Relaxed structures: amorphous SiO2/HfO2 with an oxide layer of 75% Yb and 25% Nd

Each slab has the added oxide between SiO2 below and HfO2 above. Learned potentials melted, quenched and relaxed it. DFT then relaxed only its middle, for up to 12 steps.

A slab (Hf24Nd2O108Si24Yb6), relaxed in r2SCAN:
164
Lattice="10.5 0 0 0 10.5 0 0 0 29" pbc="T T F"
O 5.676 0.878 5.022
O 5.989 3.707 5.154
O 4.788 8.552 5.238
O 7.83 5.786 5.43
O 5.156 6.067 5.785
Si 5.198 10.013 5.841
Si 5.959 2.256 5.905
Si 6.423 5.077 5.931
O -0.001 6.681 5.877
O 2.629 6.923 5.917
Si 4.192 7.309 6.144
O 2.158 2.069 6.299
O 1.403 4.589 6.294
Si 8.938 6.659 6.285
O 8.448 8.192 6.278
O 8.978 0.225 6.513
O 7.445 2.252 6.528
O 3.774 10.405 6.511
Si 1.363 6.176 6.617
O 10.113 2.678 6.82
O 6.44 9.789 6.863
O 4.737 2.256 7.005
Si 1.163 3.161 6.981
Si 3.377 1.341 7.095
Si 8.837 1.728 7.125
Si 8.029 9.513 7.071
O 6.666 4.734 7.525
O 4.245 7.67 7.742
O 8.926 6.031 7.795
O 1.363 6.406 8.245
O 6.693 7.176 8.366
O 1.645 3.34 8.536
Si 7.486 5.762 8.479
O 2.813 1.052 8.592
O 8.643 1.626 8.733
O 8.263 9.516 8.681
Si 5.213 7.354 8.982
Si 2.01 2.106 9.555
Si 1.202 7.27 9.627
O 10.372 8.218 9.774
O 0.583 1.361 9.893
O 7.751 5.024 9.866
O 4.488 6.172 9.885
O 2.652 7.952 9.875
Si 9.498 1.488 10.072
Si 9.004 9.103 10.057
O 5.524 8.445 10.178
O 9.181 0.066 10.813
O 9.215 2.871 10.887
O 1.502 6.205 10.913
Si 3.206 6.658 10.882
O 2.574 2.501 10.98
O 8.025 8.245 11.001
Si 8.341 4.225 11.133
Si 6.47 8.2 11.497
O 7.081 3.773 12.022
O 3.546 5.271 11.978
O 9.21 5.279 11.999
O 6.241 6.724 12.161
O 3.339 7.626 12.269
O 1.925 10.059 12.258
O 6.151 9.4 12.547
Hf 5.403 4.952 12.565
Nd 1.417 1.625 12.715
Si 2.658 8.917 13.067
Yb 2.015 6.058 13.389
O 5.348 3.106 13.537
Si 9.068 5.769 13.543
O 9.639 2.322 13.781
O 8.66 7.296 13.833
O 1.56 8.062 13.945
O 3.888 9.443 13.988
Si 5.493 9.671 14.022
Yb 7.564 2.804 14.084
O 3.093 1.812 14.157
O 0.063 5.487 14.154
O 5.692 0.783 14.391
O 7.959 4.882 14.387
O 5.16 5.537 14.415
Si 4.606 2.036 14.51
O 6.197 8.748 15.103
O 10.362 0.289 15.229
Si 9.987 1.845 15.35
O 2.51 5.136 15.284
Yb 6.839 6.81 15.272
Nd 10.089 8.544 15.278
O 0.694 2.781 15.949
O 8.499 2.226 16.044
O 4.867 2.762 15.994
Hf 4.256 4.769 16.098
Yb 0.515 5.021 16.172
O 0.891 7.12 16.51
O 8.506 7.185 16.554
O 5.334 6.217 16.874
O 6.567 1.056 17.943
O 3.418 3.947 17.863
O 10.017 4.064 17.903
O 3.158 1.293 18.026
O 6.563 3.637 18.041
O 10.083 9.114 17.992
O 10.016 1.33 18.104
O 3.03 9.073 18.051
Hf 8.224 2.253 18.192
Yb 1.327 2.408 18.162
Hf 4.901 2.23 18.263
Hf 1.358 7.911 18.275
O 6.692 8.644 18.274
Yb 4.705 7.692 18.355
Hf 8.543 7.747 18.443
O 2.706 6.486 18.635
O 10.405 6.732 19.102
O 8.044 6.031 19.355
Hf 3.258 4.92 19.649
Hf 6.58 10.188 19.604
Hf 3.081 10.38 19.608
Hf 10.098 10.425 19.628
Hf 6.54 4.797 19.659
Hf 9.911 4.935 19.65
O 5.002 6.044 19.702
O 4.893 0.896 19.802
O 8.259 0.908 19.775
O 1.349 0.986 19.83
O 1.354 3.969 19.937
O 8.337 3.569 20.046
O 4.812 3.507 20.051
O 4.799 8.935 20.129
O 8.436 8.937 20.143
O 1.325 8.959 20.096
O 3.093 4.813 21.743
O 6.59 4.816 21.743
O 10.084 4.817 21.744
O 3.092 10.063 21.744
O 6.591 10.066 21.745
O 10.084 10.068 21.745
O 3.096 2.287 21.935
O 6.597 2.289 21.941
O 10.096 2.291 21.941
O 3.097 7.537 21.936
O 6.597 7.54 21.941
O 10.095 7.542 21.941
Hf 1.346 3.403 22.227
Hf 4.846 3.404 22.228
Hf 8.345 3.407 22.23
Hf 1.347 8.653 22.228
Hf 4.847 8.654 22.229
Hf 8.345 8.657 22.232
Hf 3.096 0.818 23.328
Hf 6.596 0.819 23.331
Hf 10.095 0.821 23.33
Hf 3.097 6.067 23.326
Hf 6.596 6.067 23.329
Hf 10.095 6.07 23.329
O 1.343 4.774 23.696
O 4.846 4.773 23.699
O 8.341 4.777 23.702
O 1.343 10.024 23.697
O 4.847 10.024 23.7
O 8.341 10.028 23.705
O 1.349 1.966 23.754
O 4.844 1.966 23.755
O 8.347 1.969 23.756
O 1.349 7.215 23.753
O 4.846 7.215 23.755
O 8.348 7.218 23.757

A slab (Hf24Nd2O108Si24Yb6), relaxed in r2SCAN:
164
Lattice="10.5 0 0 0 10.5 0 0 0 29" pbc="T T F"
O 1.223 1.496 5.295
O 0.797 4.043 5.287
O 8.543 4.627 5.263
O 10.306 6.548 5.285
O 5.775 4.204 5.524
O 3.434 2.932 5.579
O 0.224 9.252 5.623
Si 10.056 5 5.768
Si 1.808 2.898 5.904
Si 1.114 0.074 6.076
Si 7.151 4.893 6.088
O 6.842 6.506 6.12
O 2.092 7.518 6.116
O 2.669 10.062 6.129
Si 0.482 7.724 6.168
O 4.549 8.046 6.426
Si 4.738 3.371 6.482
Si 3.081 8.616 6.763
Si 5.918 7.465 7.057
O 5.706 2.26 7.252
O 0.391 0.531 7.444
O 10.038 4.964 7.399
O 1.788 3.089 7.541
O 7.397 4.171 7.534
O 6.677 8.809 7.538
O 8.363 1.619 7.629
O 4.088 4.281 7.678
O 0.072 7.45 7.743
Si 7.131 2.637 8.019
Si 9.507 0.617 8.252
O 5.611 6.534 8.349
O 2.691 8.867 8.329
Si 2.647 4.184 8.413
O 1.87 5.605 8.403
Si 0.286 5.98 8.424
O 8.942 9.605 8.356
Si 7.537 9.067 8.884
O 7.064 2.675 9.627
O 9.799 1.131 9.752
Si 6.323 6.58 9.818
O 7.508 7.701 9.751
O 2.852 3.675 9.915
O 10.21 5.785 9.912
Si 3.073 9.096 9.862
O 4.627 9.474 9.937
O 6.977 10.263 9.857
O 7.016 5.208 10.179
O 2.228 10.337 10.45
Si 7.297 3.765 10.8
O 2.821 7.83 10.849
Si 5.672 10.334 10.821
O 5.26 6.899 10.975
O 5.033 1.308 11.088
O 8.873 3.855 11.242
Si 9.833 0.989 11.349
Si 10.068 4.966 11.314
Si 2.557 4.06 11.45
O 0.975 4.246 11.683
Si 3.851 6.927 11.75
Si 1.497 0.146 11.841
O 0.819 1.636 11.782
O 6.176 3.468 11.947
O 3.233 5.456 11.874
O 10.452 9.956 11.884
O 8.488 1.26 12.106
Si 4.96 2.427 12.276
O 3.426 2.997 12.33
O 5.901 9.748 12.315
O 9.764 6.017 12.489
O 2.248 10.13 13.16
O 4.019 7.455 13.266
Yb 7.269 0.46 13.599
O 5.224 1.751 13.726
Yb 4.202 9.507 13.849
O 7.537 5.525 13.946
Si 8.974 6.278 13.88
O 9.169 7.843 14.259
Yb 0.115 9.574 14.271
O 8.745 10.298 14.93
O 0.481 1.096 15.015
O 7.659 2.195 15.027
O 5.84 10.295 15.092
O 5.716 4.141 15.28
O 9.568 5.599 15.266
Nd 4.367 5.978 15.325
Hf 7.804 4.363 15.662
Hf 5.782 2.146 15.84
O 3.62 8.893 15.781
O 5.92 7.35 15.911
Hf 9.255 1.231 16.202
O 0.521 8.732 16.184
Yb 1.66 2.343 16.287
O 9.69 3.262 16.432
O 3.008 4.09 16.359
Yb 9.331 7.503 16.497
Hf 5.606 9.108 16.666
O 3.087 1.064 17.077
O 6.926 3.242 17.171
O 7.609 8.822 17.291
Yb 2.173 9.574 17.273
O 5.605 0.879 17.37
O 0.437 0.83 17.509
O 8.231 5.559 17.482
O 0.486 6.132 17.707
O 4.138 6.153 17.835
O 8.21 0.833 17.883
Hf 10.01 4.388 18.085
Hf 3.223 4.364 18.312
O 4.265 9.251 18.315
O 1.353 3.331 18.36
Hf 4.232 0.876 18.879
O 4.415 2.898 18.882
O 2.142 8.183 19.043
Hf 7.904 9.762 19.021
O 9.248 7.99 19.054
Nd 7.051 2.633 19.298
O 9.444 2.894 19.299
Hf 7.584 6.452 19.262
Hf 4.09 7.427 19.326
Hf 0.468 1.52 19.351
Hf 0.558 7.087 19.417
O 6.162 7.84 19.368
O 2.349 0.488 19.661
O 6.151 0.274 19.785
O 6.309 5.067 19.793
O 9.521 5.514 19.819
O 2.484 5.624 19.796
O 9.618 0.067 19.865
O 0.755 1.439 21.416
O 4.261 1.436 21.41
O 7.766 1.436 21.411
O 0.764 6.691 21.424
O 4.271 6.691 21.416
O 7.765 6.689 21.42
O 0.762 4.165 21.614
O 4.265 4.162 21.601
O 7.764 4.161 21.61
O 0.76 9.411 21.616
O 4.261 9.411 21.61
O 7.764 9.408 21.612
Hf 2.511 0.028 21.899
Hf 6.013 0.024 21.893
Hf 9.511 0.028 21.9
Hf 2.515 5.281 21.9
Hf 6.015 5.28 21.898
Hf 9.512 5.281 21.906
Hf 0.761 2.693 23
Hf 4.263 2.693 22.992
Hf 7.762 2.688 22.997
Hf 0.762 7.944 23.01
Hf 4.264 7.942 23.003
Hf 7.762 7.941 23.006
O 2.51 1.401 23.367
O 6.013 1.397 23.362
O 9.508 1.398 23.373
O 2.516 3.841 23.422
O 6.01 3.839 23.423
O 9.51 3.84 23.43
O 2.521 6.649 23.375
O 6.014 6.647 23.376
O 9.512 6.649 23.382
O 2.512 9.092 23.43
O 6.012 9.09 23.426
O 9.51 9.092 23.434

A slab (Hf24Nd2O108Si24Yb6), relaxed in r2SCAN:
164
Lattice="10.5 0 0 0 10.5 0 0 0 29" pbc="T T F"
O 5.078 5.465 5.205
O 4.267 8.167 5.151
O 4.216 2.88 5.279
O 3.462 0.288 5.394
O 9.48 2.924 5.591
O 6.843 3.628 5.644
O 1.594 2.156 5.673
Si 5.203 6.975 5.83
O 1.657 8.867 5.79
Si 5.261 3.991 5.904
O 6.788 7.422 5.933
Si 3.259 9.254 5.901
O 10.28 0.239 6.026
Si 3.172 1.799 5.95
O 8.656 5.58 6.114
Si 0.085 1.847 6.223
Si 8.335 3.964 6.218
O 9.494 8.159 6.162
Si 0.212 9.227 6.513
Si 8.275 7.118 6.594
O 4.516 6.729 7.27
O 4.916 3.97 7.517
O 3.715 9.208 7.472
O 3.427 1.845 7.561
O 0.013 2.103 7.824
O 8.313 3.641 7.799
O 0.502 9.185 8.132
O 8.092 7.309 8.214
Si 3.869 7.798 8.27
Si 4.4 2.756 8.49
Si 9.313 2.744 8.692
O 2.362 7.375 8.697
O 5.733 1.923 8.885
Si 1.006 8.073 9.217
O 8.331 1.597 9.325
O 10.404 6.894 9.374
Si 8.802 6.962 9.621
O 4.77 8.098 9.561
Si 6.846 1.185 9.734
O 3.626 3.269 9.768
O 6.975 10.059 9.783
O 9.917 3.422 10.054
O 8.205 5.647 10.266
O 1.292 8.767 10.647
O 8.592 8.178 10.691
Si 4.686 8.818 10.979
O 4.291 10.388 10.994
Si 7.513 9.279 11.12
O 1.495 2.637 11.223
Si 2.949 3.313 11.233
O 6.293 1.48 11.264
O 5.789 5.561 11.416
Si 0.009 3.216 11.581
Si 7.324 5.115 11.554
O 7.627 3.561 11.715
O 6.114 8.592 11.726
O 2.928 4.737 11.878
O 3.542 8.104 11.888
Si 4.902 1.006 12.01
Si 1.934 8.556 12.126
O 3.877 2.254 12.167
O 7.966 10.101 12.411
O 9.871 2.139 12.664
O 0.096 4.447 12.677
Yb 4.295 6.047 12.733
Yb 7.811 1.848 12.879
O 7.905 5.872 12.912
O 1.86 9.988 12.861
O 1.396 7.355 12.996
O 5.371 0.599 13.487
Nd 9.879 6.633 13.684
O 4.861 4.459 14.042
O 5.648 7.222 14.124
Yb 6.673 9.073 14.098
O 1.556 1.673 14.316
Si 1.511 0.055 14.35
Hf 0.239 3.304 14.538
Nd 3.848 2.619 14.648
O 7.394 3.103 14.554
Yb 6.635 5.389 14.635
O 8.498 8.199 14.922
O 0.243 9.805 14.99
O 7.741 0.211 15.243
O 2.005 4.064 15.196
O 2.9 10.23 15.197
O 9.875 5.034 15.309
O 9.704 2.168 15.9
Hf 7.469 2.013 16.143
Hf 9.219 9.565 16.277
O 5.455 2.234 16.477
O 4.619 5.745 16.53
Yb 2.526 5.424 16.749
O 7.23 5.503 16.71
Si 3.407 10.025 16.698
O 4.877 9.341 16.77
Yb 9.48 5.418 17.358
Si 5.84 5.577 17.535
O 0.859 6.535 17.523
O 0.31 0.113 17.649
O 3.299 0.908 17.592
O 8.789 7.917 17.634
O 8.244 0.54 17.683
O 8.216 3.263 17.683
O 2.578 8.999 17.669
Hf 9.963 1.893 18.008
O 0.312 3.763 17.997
O 3.034 3.837 18.023
Hf 4.499 2.46 18.308
Hf 4.508 8.316 18.531
O 5.699 4.282 18.554
O 5.991 6.845 18.551
O 3.345 6.665 18.859
O 6.279 9.167 19.227
Hf 7.767 7.617 19.279
Hf 1.829 10.45 19.256
O 6.168 1.912 19.365
Hf 1.501 7.154 19.359
Hf 7.41 0.27 19.513
O 0.866 1.771 19.536
Hf 1.695 3.596 19.526
Hf 7.427 3.634 19.463
O 8.359 5.559 19.551
O 0.826 8.956 19.842
O 8.729 2.059 19.895
O 3.594 9.326 19.949
O 3.42 2.226 19.973
O 0.968 5.412 20.025
O 8.687 9.239 20.002
O 2.294 0.358 21.555
O 7.543 0.355 21.556
O 2.293 3.856 21.557
O 7.541 3.857 21.557
O 2.293 7.357 21.555
O 7.544 7.353 21.555
O 4.821 0.357 21.756
O 10.073 0.354 21.755
O 4.821 3.86 21.756
O 10.071 3.851 21.756
O 4.822 7.357 21.754
O 10.072 7.354 21.753
Hf 3.711 2.108 22.04
Hf 8.96 2.103 22.041
Hf 3.71 5.609 22.041
Hf 8.961 5.603 22.04
Hf 3.711 9.106 22.04
Hf 8.962 9.105 22.04
Hf 1.049 0.352 23.143
Hf 6.296 0.355 23.143
Hf 1.047 3.852 23.143
Hf 6.296 3.857 23.144
Hf 1.046 7.353 23.142
Hf 6.299 7.355 23.142
O 2.345 2.104 23.513
O 7.591 2.104 23.512
O 2.345 5.607 23.514
O 7.595 5.608 23.515
O 2.345 9.104 23.513
O 7.593 9.108 23.512
O 5.151 2.109 23.568
O 10.403 2.102 23.568
O 5.154 5.609 23.567
O 10.404 5.603 23.565
O 5.153 9.105 23.567
O 10.403 9.103 23.567

A slab (Hf24Nd2O108Si24Yb6), relaxed in r2SCAN:
164
Lattice="10.5 0 0 0 10.5 0 0 0 29" pbc="T T F"
O 6.141 0.869 5.111
O 4.824 8.987 5.232
O 6.362 3.542 5.338
O 5.346 5.989 5.29
O 8.602 1.873 5.398
O 3.577 0.885 5.732
Si 7.016 2.098 5.738
Si 4.957 0.007 5.839
O 0.947 1.643 5.872
O 10.083 3.88 5.861
O 9.335 6.486 5.922
Si 5.143 7.518 5.899
O 1.465 5.712 5.966
Si 9.977 2.309 6.207
Si 5.979 4.816 6.268
Si 10.425 5.354 6.418
O 6.708 7.78 6.38
O 1.809 9.721 6.524
Si 2.174 0.802 6.552
Si 7.979 6.825 6.798
O 3.753 7.246 6.763
O 7.331 5.355 6.987
Si 2.366 6.455 7.117
O 6.782 2.084 7.351
O 5.356 10.391 7.437
O 5.014 4.557 7.548
O 1.222 7.476 7.662
O 9.706 1.882 7.754
Si 1.21 9.049 7.872
O 10.347 5.186 8.033
O 2.41 1.189 8.148
O 8.545 7.534 8.117
O 10.334 9.829 8.147
Si 6.513 0.741 8.208
O 2.702 5.34 8.243
O 7.905 10.429 8.227
Si 9.359 0.531 8.588
Si 4.13 4.897 8.864
O 2.108 9.365 9.196
Si 2.378 0.43 9.593
O 3.999 3.522 9.65
Si 10.3 5.028 9.658
O 4.96 5.971 9.74
Si 8.571 7.366 9.727
O 6.247 0.994 9.789
O 8.765 5.688 10.004
O 8.957 1.171 10.078
O 10.445 3.55 10.335
O 3.741 0.455 10.421
O 1.088 1.088 10.364
O 0.851 6.026 10.398
O 7.147 7.664 10.407
O 9.858 8.116 10.387
Si 7.555 1.483 10.857
Yb 6.553 5.434 10.93
O 6.98 2.974 11.138
Nd 5.564 9.375 11.08
Yb 4.665 2.37 11.161
Si 0.637 2.37 11.272
Si 0.351 7.237 11.401
O 2.05 2.912 11.855
O 7.291 0.321 11.95
O 1.633 8.073 12.013
O 10.209 1.929 12.555
O 5.882 6.282 12.602
O 9.948 6.639 12.556
O 4.284 3.741 12.7
O 4.808 0.854 12.787
Si 2.808 3.477 13.213
O 5.735 8.796 13.203
Si 2.332 8.337 13.471
O 2.756 9.902 13.589
O 3.63 7.339 13.704
Si 5.308 7.284 13.696
Si 3.713 0.672 13.979
O 1.916 4.536 14.011
Yb 6.642 0.243 14.095
Si 9.905 1.664 14.172
O 2.818 2.06 14.221
O 8.289 1.63 14.482
Nd 10.312 5.768 14.565
O 1.379 7.876 14.696
O 0.085 0.331 14.805
O 10.197 3.095 14.976
O 4.717 0.4 15.219
O 5.698 6.856 15.202
O 8.29 5.277 15.633
O 6.95 9.278 15.567
O 6.294 3.123 15.658
O 9.359 7.833 15.666
Hf 8.169 3.295 15.963
Yb 3.011 6.518 16.042
Yb 1.716 3.374 16.083
Hf 0.221 9.175 16.059
O 3.632 4.344 16.249
Hf 7.455 7.306 16.215
O 1.068 5.43 16.482
O 3.599 8.727 16.582
Hf 5.332 9.735 16.885
Hf 4.95 3.21 17.111
O 1.28 7.927 17.386
O 6.284 0.918 17.526
O 0.819 2.367 17.598
O 3.687 1.8 17.669
O 6.379 8.209 17.713
O 10.103 9.88 17.75
O 8.191 2.819 17.847
O 3.812 6.597 17.964
O 8.283 6.704 17.986
Yb 10.41 6.404 18.248
Hf 2.859 8.436 18.563
O 5.101 4.255 18.751
O 4.427 9.74 18.821
Hf 7.457 1.347 19.043
O 0.211 4.702 19.241
O 7.995 9.928 19.306
Hf 0.479 2.834 19.401
Hf 7.496 7.992 19.384
O 1.767 9.939 19.417
Hf 3.849 1.028 19.458
Hf 4.278 5.783 19.654
Hf 10.282 9.836 19.711
O 9.506 1.448 19.945
O 9.526 7.84 19.892
O 5.705 1.68 20.009
O 2.522 7.007 20.014
O 2.264 2.106 20.072
O 5.807 6.976 20.051
O 0.548 3.369 21.667
O 4.042 3.372 21.665
O 7.55 3.369 21.664
O 0.547 8.618 21.662
O 4.042 8.621 21.662
O 7.55 8.619 21.659
O 0.551 0.842 21.857
O 4.05 0.846 21.856
O 7.551 0.844 21.858
O 0.553 6.091 21.858
O 4.05 6.095 21.857
O 7.552 6.093 21.851
Hf 2.3 1.963 22.149
Hf 5.801 1.961 22.148
Hf 9.302 1.96 22.149
Hf 2.3 7.212 22.148
Hf 5.802 7.21 22.143
Hf 9.303 7.21 22.145
Hf 4.05 4.628 23.248
Hf 7.552 4.627 23.244
Hf 0.55 9.874 23.247
Hf 4.049 9.877 23.246
Hf 7.551 9.873 23.245
Hf 0.551 4.625 23.251
O 2.299 3.336 23.621
O 5.8 3.336 23.616
O 9.301 3.333 23.62
O 2.298 8.585 23.617
O 5.8 8.584 23.611
O 9.3 8.582 23.614
O 2.301 0.527 23.676
O 5.8 0.525 23.674
O 9.301 0.523 23.676
O 2.303 5.778 23.678
O 5.803 5.776 23.672
O 9.3 5.776 23.674

A slab (Hf24Nd2O108Si24Yb6), relaxed in r2SCAN:
164
Lattice="10.5 0 0 0 10.5 0 0 0 29" pbc="T T F"
O 1.266 4.502 5.141
O 0.423 7.21 5.25
O 9.204 5.132 5.318
O 2.024 1.841 5.467
O 6.231 4.824 5.506
O 1.295 9.807 5.534
O 7.524 7.031 5.575
Si 0.225 5.643 5.706
O 9.134 9.117 5.689
O 6.347 9.361 5.656
O 3.734 3.728 5.85
Si 7.704 5.474 5.912
Si 2.143 3.384 5.97
Si 0.193 8.676 5.974
Si 7.675 8.526 6.136
O 3.873 10.435 6.058
Si 2.305 0.413 6.2
Si 4.957 4.532 6.535
Si 5.14 9.681 6.731
O 4.251 5.845 7.173
O 0.579 5.734 7.299
O 1.551 3.405 7.512
O 7.866 5.01 7.461
O 4.654 8.32 7.47
O 0.396 8.59 7.566
O 2.048 0.667 7.784
O 5.615 3.677 7.751
O 7.579 8.41 7.762
O 5.914 10.472 7.933
O 7.849 2.363 8.2
Si 7.139 3.821 8.28
Si 4.088 7.032 8.26
Si 1.022 4.642 8.424
O 2.556 7.418 8.611
O 8.385 10.357 8.731
Si 7.001 9.549 8.756
Si 1.189 8.236 8.914
O 10.333 1.386 9.084
Si 1.295 0.716 9.217
Si 8.683 1.328 9.284
O 10.116 4.374 9.277
O 2.075 4.943 9.639
O 5.042 7.046 9.562
O 1.382 9.621 9.748
O 7.429 4.276 9.819
O 0.253 7.287 9.776
O 6.532 9.141 10.233
O 2.096 1.486 10.407
Si 8.923 4.54 10.392
O 8.269 1.168 10.829
Si 5.38 8.041 10.837
O 8.857 6.042 11.041
Si 2.272 5.425 11.191
Si 10.095 7.026 11.234
O 3.362 6.551 11.381
O 4.212 9.022 11.47
O 9.235 3.541 11.601
O 0.88 6.166 11.869
Si 2.004 1.347 12.034
O 6.212 7.418 12.021
Yb 2.16 8.328 11.979
O 9.945 8.424 11.981
O 2.461 4.263 12.274
Nd 8.044 9.864 12.308
O 2.171 10.344 12.544
O 0.661 2.039 12.553
O 3.347 1.997 12.768
Si 9.802 2.81 12.922
Yb 4.329 10.414 13.383
O 8.819 1.609 13.501
Si 3.263 3.48 13.523
Yb 4.81 6.867 13.611
O 6.382 0.788 13.706
O 4.672 4.126 13.823
O 2.605 7.478 13.751
O 9.938 4.003 14.006
O 6.59 5.884 14.169
O 5.297 8.813 14.321
Si 7.464 1.795 14.445
O 9.637 6.714 14.413
Nd 1.356 5.69 14.465
O 7.232 3.373 14.583
Hf 8.302 5.23 14.602
O 8.372 9.236 14.647
O 2.289 3.61 14.781
O 3.445 0.159 15.227
O 0.912 9.646 15.523
Hf 9.905 8.358 15.56
O 4.255 6.151 15.738
Yb 5.641 4.484 15.758
Yb 6.563 9.627 15.761
O 7.607 1.162 15.918
Si 2.366 9.987 16.172
O 0.881 6.972 16.277
O 7.615 5.407 16.431
O 2.982 8.747 17.087
O 6.137 7.99 17.197
O 2.001 0.515 17.448
Hf 4.241 7.126 17.443
O 9.154 8.03 17.412
O 6.155 3.053 17.53
O 6.156 0.077 17.732
O 9.294 0.153 17.804
O 9.324 2.725 17.755
Hf 7.541 1.572 17.976
Hf 7.569 6.669 18.027
Hf 0.34 1.38 18.106
O 9.499 5.587 18.064
O 5.603 5.704 18.192
O 2.582 5.932 18.239
Hf 0.609 6.756 18.181
O 0.875 3.07 19.095
O 0.606 8.404 19.235
Hf 6.035 4.057 19.28
Hf 9.373 4.08 19.335
O 4.294 8.179 19.282
Hf 9.243 9.372 19.345
Yb 2.591 9.621 19.251
Hf 2.329 4.321 19.425
Hf 5.85 9.486 19.36
O 7.593 8.209 19.478
O 7.684 2.912 19.622
O 4.127 3.689 19.574
O 7.678 0.288 19.823
O 0.542 0.427 19.809
O 7.663 5.446 19.75
O 4.28 0.263 19.882
O 0.659 5.503 19.907
O 2.425 4.398 21.466
O 5.929 4.39 21.469
O 9.425 4.393 21.466
O 2.42 9.644 21.466
O 5.926 9.641 21.471
O 9.417 9.644 21.469
O 2.425 1.668 21.668
O 5.926 1.665 21.674
O 9.423 1.669 21.67
O 2.423 6.921 21.652
O 5.922 6.915 21.659
O 9.42 6.918 21.656
Hf 0.672 5.803 21.944
Hf 4.171 5.801 21.95
Hf 7.672 5.799 21.95
Hf 0.672 0.554 21.955
Hf 4.173 0.554 21.962
Hf 7.674 0.551 21.963
Hf 2.421 8.384 23.045
Hf 5.923 8.382 23.05
Hf 9.421 8.383 23.048
Hf 2.425 3.14 23.052
Hf 5.927 3.136 23.056
Hf 9.427 3.139 23.054
O 0.674 4.429 23.417
O 4.173 4.428 23.422
O 7.677 4.427 23.424
O 0.668 9.674 23.42
O 4.168 9.672 23.424
O 7.671 9.671 23.429
O 0.676 1.988 23.483
O 4.175 1.988 23.488
O 7.677 1.986 23.491
O 0.673 7.233 23.472
O 4.17 7.232 23.476
O 7.672 7.23 23.476

A slab (Hf24Nd2O108Si24Yb6), relaxed in r2SCAN:
164
Lattice="10.5 0 0 0 10.5 0 0 0 29" pbc="T T F"
O 4.432 2.27 5.164
O 1.666 3.479 5.281
O 6.175 0.134 5.449
O 9.395 3.806 5.508
O 7.003 2.709 5.582
O 8.606 9.774 5.833
Si 5.783 1.675 5.891
Si 3.135 2.977 5.897
O 7.207 5.324 6.124
O 6.801 7.912 6.106
Si 0.353 3.848 6.232
Si 7.929 3.869 6.234
O 0.163 8.031 6.155
Si 7.053 9.508 6.275
O 0.58 0.2 6.389
O 3.737 4.37 6.462
O 2.503 6.864 6.608
Si 10.016 9.482 6.572
O 0.433 5.36 6.849
O 2.725 1.775 6.902
Si 6.63 6.561 7.011
Si 0.928 6.899 7.062
Si 3.577 5.791 7.208
O 5.041 6.431 7.299
Si 1.262 1.297 7.392
O 0.365 2.667 7.379
O 5.627 1.62 7.525
O 8.175 3.65 7.821
O 6.676 9.743 7.848
O 9.646 9.429 8.14
O 7.392 6.573 8.455
Si 6.426 0.661 8.583
O 2.892 5.455 8.639
O 0.65 7.372 8.617
O 1.536 0.612 8.82
O 7.923 1.244 8.846
Si 7.965 2.855 9.195
Si 10.245 8.517 9.348
O 6.518 3.192 9.865
O 5.609 0.777 9.985
O 3.962 3.184 9.979
Si 3.46 4.759 10.027
Si 7.696 6.938 9.998
O 8.869 8.074 10.143
O 9.069 3.233 10.274
Si 1.537 0.196 10.375
O 4.766 5.635 10.432
O 0.65 9.309 10.398
Si 5.278 2.381 10.544
O 6.405 7.646 10.742
O 8.179 5.644 10.767
O 3.073 10.384 10.877
O 2.328 4.866 11.153
O 3.767 7.938 11.297
O 0.853 1.198 11.389
Si 5.024 6.908 11.395
Si 8.858 4.343 11.46
O 10.36 4.625 11.94
Nd 7.197 9.983 11.921
O 5.341 2.152 12.12
Si 3.567 9.38 12.074
Si 1.217 5.419 12.189
O 1.049 6.986 12.302
O 7.977 3.878 12.691
O 8.669 0.789 12.842
O 5.041 9.571 12.784
O 5.279 6.502 12.905
O 2.371 9.473 13.212
Yb 0.758 0.673 13.343
O 7.587 8.547 13.693
O 1.69 5.018 13.75
O 2.131 2.31 13.879
Yb 8.453 2.456 14.097
Yb 4.873 2.287 14.15
O 10.202 9.462 14.338
Nd 1.552 7.598 14.394
Yb 5.571 7.74 14.53
Si 2.208 3.721 14.597
Si 8.874 8.534 14.67
O 9.574 7.035 14.819
O 3.829 4.022 14.895
O 4.204 0.649 15.164
O 10.213 1.504 15.214
O 9.601 4.004 15.232
O 6.711 2.439 15.257
O 3.573 6.876 15.586
O 6.896 6.56 15.764
Hf 8.604 5.639 15.893
O 8.462 9.132 16.149
O 1.702 3.905 16.167
O 5.376 9.011 16.355
Hf 10.161 10.363 16.413
O 0.883 8.682 16.47
Si 4.569 10.441 16.518
Hf 3.71 5.104 16.65
Hf 10.392 2.975 16.885
O 5.388 4.167 17.276
O 1.022 1.163 17.409
O 8.543 4.159 17.399
O 5.475 0.929 17.494
O 8.875 1.468 17.518
Yb 6.848 2.676 17.454
O 3.304 9.996 17.481
O 9.02 6.66 17.646
O 1.919 6.417 17.717
O 4.927 6.509 17.744
Yb 6.828 7.935 17.74
Hf 0.29 7.792 18.143
Hf 3.488 7.966 18.094
O 9.933 9.559 18.408
O 0.213 4.066 18.684
O 3.396 4.306 18.676
O 7.308 9.612 18.91
Hf 1.817 0.305 19.093
O 5.007 8.705 19.071
O 1.84 8.773 19.09
Hf 5.326 5.157 19.223
Hf 8.676 5.183 19.203
Hf 8.752 0.44 19.3
Hf 1.776 5.181 19.349
Hf 5.451 0.082 19.362
O 7.006 4.038 19.376
O 7.061 6.53 19.563
O 3.565 1.066 19.748
O 6.995 1.434 19.767
O 0.033 6.494 19.775
O 3.468 6.586 19.827
O 0.105 1.205 19.854
O 1.793 0.073 21.404
O 5.294 0.077 21.404
O 8.8 0.073 21.405
O 1.791 5.323 21.405
O 5.29 5.326 21.403
O 8.8 5.325 21.405
O 1.792 2.602 21.601
O 5.289 2.604 21.597
O 8.79 2.602 21.602
O 1.789 7.851 21.604
O 5.288 7.853 21.601
O 8.786 7.851 21.603
Hf 0.041 1.488 21.888
Hf 3.54 1.49 21.888
Hf 7.038 1.492 21.889
Hf 0.038 6.739 21.891
Hf 3.538 6.741 21.89
Hf 7.037 6.74 21.891
Hf 1.792 4.075 22.989
Hf 5.289 4.076 22.988
Hf 8.793 4.075 22.989
Hf 1.79 9.326 22.99
Hf 5.289 9.326 22.989
Hf 8.79 9.325 22.99
O 0.041 0.119 23.362
O 3.539 0.121 23.361
O 7.041 0.12 23.359
O 0.041 2.929 23.412
O 3.542 2.929 23.414
O 7.038 2.93 23.414
O 0.042 5.37 23.364
O 3.539 5.371 23.362
O 7.041 5.369 23.36
O 0.037 8.179 23.415
O 3.54 8.181 23.415
O 7.035 8.179 23.417
